Relaxed structures: Fm-3m TaC(100) on P4/mmm TlAlF4(001)

5 cells of TaC(100) on 4 of TlAlF4(001), with [031] along [010]; the film is strained by +2.9% and +2.9% in the plane and −0.6% along its normal. The learned potential PET-MAD placed the film on the substrate, for up to three pairs of terminations. DFT then relaxed up to 6 Å on each side of the interface, with the rest of the substrate held and the rest of the film rigid, and the same atoms of each slab alone.

The interface (12 Al, 30 C, 48 F, 30 Ta and 12 Tl atoms), relaxed in r2SCAN+rVV10:
132
Lattice="0 7.2459 0 -7.2459 0 0 0 0 46.08" pbc="T T F"
Tl -7.242 0.002 7.039
Tl -3.619 3.625 7.039
F -5.442 1.823 7.929
F -1.806 1.79 7.93
F -5.429 5.413 7.93
F -1.819 5.446 7.929
F -5.143 0 9.692
F -2.109 0 9.728
F -7.244 1.495 9.703
Al -5.433 1.812 9.693
Al -1.81 1.812 9.694
F -3.621 2.133 9.685
F -5.732 3.623 9.728
F -1.52 3.623 9.692
F -3.621 5.118 9.703
Al -5.433 5.435 9.694
Al -1.81 5.435 9.693
F -7.244 5.756 9.685
F -5.422 1.8 11.46
F -1.814 1.827 11.461
F -1.799 5.423 11.46
F -5.437 5.45 11.461
Tl -3.623 0 12.83
Tl 0 0 12.83
Tl -3.623 3.623 12.83
Tl 0 3.623 12.83
F -5.434 1.812 14.19
F -1.812 1.812 14.19
F -5.434 5.434 14.19
F -1.812 5.434 14.19
F -5.434 0 15.962
F -1.812 0 15.962
Al -5.434 1.812 15.962
F -3.623 1.812 15.962
Al -1.812 1.812 15.962
F 0 1.812 15.962
F -5.434 3.623 15.962
F -1.812 3.623 15.962
Al -5.434 5.434 15.962
F -3.623 5.434 15.962
Al -1.812 5.434 15.962
F 0 5.434 15.962
F -5.434 1.812 17.734
F -1.812 1.812 17.734
F -5.434 5.434 17.734
F -1.812 5.434 17.734
Tl -3.623 0 19.093
Tl 0 0 19.093
Tl -3.623 3.623 19.093
Tl 0 3.623 19.093
F -5.502 1.83 20.481
F -1.744 1.826 20.481
F -5.509 5.424 20.485
F -1.745 5.408 20.482
F -3.624 2.1 22.139
F -3.629 5.145 22.14
F -5.118 0.002 22.207
Al -5.43 1.811 22.245
Al -1.819 1.806 22.244
Al -5.434 5.439 22.247
Al -1.823 5.435 22.245
F -2.133 7.244 22.201
F -0.002 1.534 22.313
F -5.739 3.625 22.272
F -1.518 3.62 22.276
F -0.006 5.709 22.31
F -5.344 1.779 24.007
F -1.896 1.766 24.006
F -5.35 5.477 24.009
F -1.916 5.468 24.008
Tl -0.002 3.624 24.75
Tl -3.628 0.001 24.88
C -5.831 0.736 27.813
C -2.924 2.189 27.813
C -0.028 3.632 27.822
C -4.379 5.075 27.814
C -1.47 6.527 27.813
Ta -3.652 0.01 27.965
Ta -0.746 1.454 27.974
Ta -5.097 2.914 27.974
Ta -2.205 4.35 27.974
Ta -6.555 5.808 27.975
C -3.651 0.009 30.04
C -0.75 1.458 30.026
C -5.1 2.911 30.026
C -2.202 4.353 30.026
C -6.553 5.805 30.026
Ta -5.816 0.727 30.082
Ta -2.933 2.173 30.081
Ta -0.03 3.63 30.083
Ta -4.366 5.092 30.081
Ta -1.489 6.537 30.081
Ta -3.652 0.007 32.238
Ta -0.749 1.458 32.237
Ta -5.102 2.904 32.236
Ta -2.206 4.359 32.236
Ta -6.547 5.809 32.236
C -5.826 0.735 32.277
C -2.925 2.183 32.276
C -0.028 3.633 32.278
C -4.377 5.078 32.276
C -1.476 6.529 32.276
C -3.651 0.009 34.465
Ta -5.825 0.734 34.465
C -0.753 1.458 34.465
Ta -2.926 2.183 34.465
C -5.1 2.907 34.465
Ta -0.028 3.632 34.465
C -2.202 4.356 34.465
Ta -4.376 5.081 34.465
C -6.55 5.806 34.465
Ta -1.477 6.53 34.465
Ta -3.65 0.008 36.625
Ta -0.752 1.457 36.625
Ta -5.099 2.906 36.625
Ta -2.201 4.355 36.625
Ta -6.549 5.804 36.625
C -5.825 0.733 36.693
C -2.926 2.182 36.693
C -0.028 3.632 36.693
C -4.375 5.081 36.693
C -1.477 6.53 36.693
Ta -5.821 0.736 38.736
Ta -2.923 2.186 38.736
Ta -0.024 3.635 38.736
Ta -4.372 5.084 38.736
Ta -1.473 6.533 38.736
C -3.647 0.009 38.943
C -0.749 1.458 38.943
C -5.097 2.907 38.943
C -2.198 4.356 38.943
C -6.546 5.805 38.943

The strained slab of Fm-3m TaC(100) alone (30 C and 30 Ta atoms), relaxed in r2SCAN+rVV10:
60
Lattice="0 7.2459 0 -7.2459 0 0 0 0 25.6" pbc="T T F"
C -5.827 0.735 7.245
C -2.929 2.184 7.245
C -0.031 3.633 7.245
C -4.378 5.082 7.245
C -1.48 6.531 7.245
Ta -3.654 0.01 7.415
Ta -0.755 1.459 7.415
Ta -5.103 2.908 7.415
Ta -2.204 4.358 7.415
Ta -6.552 5.807 7.415
C -3.654 0.01 9.463
Ta -5.828 0.734 9.523
C -0.755 1.459 9.463
Ta -2.929 2.184 9.523
C -5.103 2.908 9.463
Ta -0.031 3.633 9.523
C -2.205 4.357 9.463
Ta -4.378 5.082 9.523
C -6.552 5.806 9.463
Ta -1.48 6.531 9.523
Ta -3.654 0.011 11.673
C -5.828 0.735 11.714
Ta -0.756 1.46 11.673
C -2.93 2.184 11.714
Ta -5.103 2.909 11.673
C -0.031 3.634 11.714
Ta -2.205 4.358 11.673
C -4.379 5.083 11.714
Ta -6.553 5.807 11.673
C -1.48 6.532 11.714
C -3.654 0.01 13.901
Ta -5.827 0.735 13.901
C -0.755 1.459 13.901
Ta -2.929 2.184 13.901
C -5.103 2.908 13.901
Ta -0.03 3.633 13.901
C -2.204 4.358 13.901
Ta -4.378 5.082 13.901
C -6.552 5.807 13.901
Ta -1.48 6.531 13.901
Ta -3.653 0.009 16.061
C -5.827 0.734 16.13
Ta -0.754 1.458 16.061
C -2.929 2.184 16.13
Ta -5.102 2.907 16.061
C -0.03 3.633 16.13
Ta -2.204 4.356 16.061
C -4.378 5.082 16.13
Ta -6.551 5.806 16.061
C -1.48 6.531 16.13
Ta -5.823 0.738 18.172
Ta -2.925 2.187 18.172
Ta -0.027 3.636 18.172
Ta -4.374 5.085 18.172
Ta -1.476 6.534 18.172
C -3.65 0.01 18.379
C -0.751 1.459 18.379
C -5.099 2.908 18.379
C -2.201 4.357 18.379
C -6.548 5.807 18.379
